Relaxed point defects in FeNiGe2Sr4O12 (P4/mmm)

Each is one defect in a periodic cell, named by the atoms that it adds and removes. Nearby atoms may have rearranged, and its site needn't be the most stable one. Unless it was free, the lattice is the bulk crystal's, which may come from another functional.

One O vacancy (Fe4Ge8Ni4O47Sr16, net moment 18 μB), relaxed in r2SCAN:
79
Lattice="-10.748 0 0 5.374 5.374 7.6069 0 21.4961 15.2139" pbc="T T T"
O -8.138 2.61 1.893
O -2.692 2.678 1.948
O -9.402 4.039 3.804
O -6.71 4.038 3.809
O -4.05 4.04 3.81
O -1.332 4.042 3.803
Sr -2.641 5.329 5.679
O -0.003 5.388 5.702
Sr 2.657 5.383 5.718
O -2.764 7.985 5.714
Sr 0.013 8.065 5.74
O -5.298 5.45 5.75
O -6.578 6.716 7.607
O -1.472 6.656 7.607
O 1.288 6.703 7.607
Ni -8.054 8.066 7.607
Ni -2.6 8.148 7.607
O -4.092 9.276 7.607
O -9.418 9.437 7.607
O -6.689 9.44 7.607
O -1.276 9.472 7.607
Fe -5.382 10.746 7.607
Sr 0.013 8.065 9.474
Sr 5.329 8.107 9.535
Sr -8.068 10.748 9.469
O -5.36 10.745 9.512
Sr -2.683 10.761 9.474
O 0.006 10.754 9.512
O -8.063 13.433 9.535
Sr -5.365 13.405 9.496
O -2.696 13.43 9.555
Ge -5.37 10.752 11.41
Ge 0.005 10.753 11.409
O -6.709 12.094 11.41
O -4.041 12.081 11.41
O -1.334 12.072 11.417
O 1.34 12.088 11.4
Ge -2.692 13.43 11.41
Ge 2.685 13.433 11.41
O -9.402 14.787 11.41
O -6.71 14.786 11.405
O -4.05 14.788 11.404
O -1.332 14.79 11.41
O -2.692 13.426 13.266
Sr -0.045 13.481 13.286
O -5.368 16.128 13.309
O 0.014 16.119 13.309
Sr 2.691 16.135 13.347
Sr 0.009 18.779 13.325
Sr -2.694 16.122 13.352
Sr -5.374 18.802 13.352
Fe -5.356 16.141 15.214
O -4.052 17.444 15.214
O -1.297 17.432 15.214
O 1.329 17.41 15.214
O -6.685 17.452 15.214
Ni -8.056 18.816 15.214
Ni -2.707 18.789 15.214
O -1.381 20.115 15.214
O -6.682 20.182 15.214
O -4.064 20.199 15.214
O -9.406 20.292 15.214
Fe -0.115 21.381 15.214
Fe -5.376 21.488 15.214
Sr -5.374 18.802 17.076
O -5.377 21.51 17.119
Sr -2.717 21.506 17.103
Sr 2.733 21.451 17.142
O 0.076 21.572 17.07
Ge -5.37 21.5 19.017
Ge 0.005 21.501 19.019
O -6.709 22.843 19.018
O -4.041 22.829 19.017
O -1.334 22.82 19.011
O 1.34 22.836 19.028
Ge -2.692 24.178 19.017
Ge 2.685 24.181 19.018
O -2.696 24.178 20.873
O 2.685 24.181 20.893
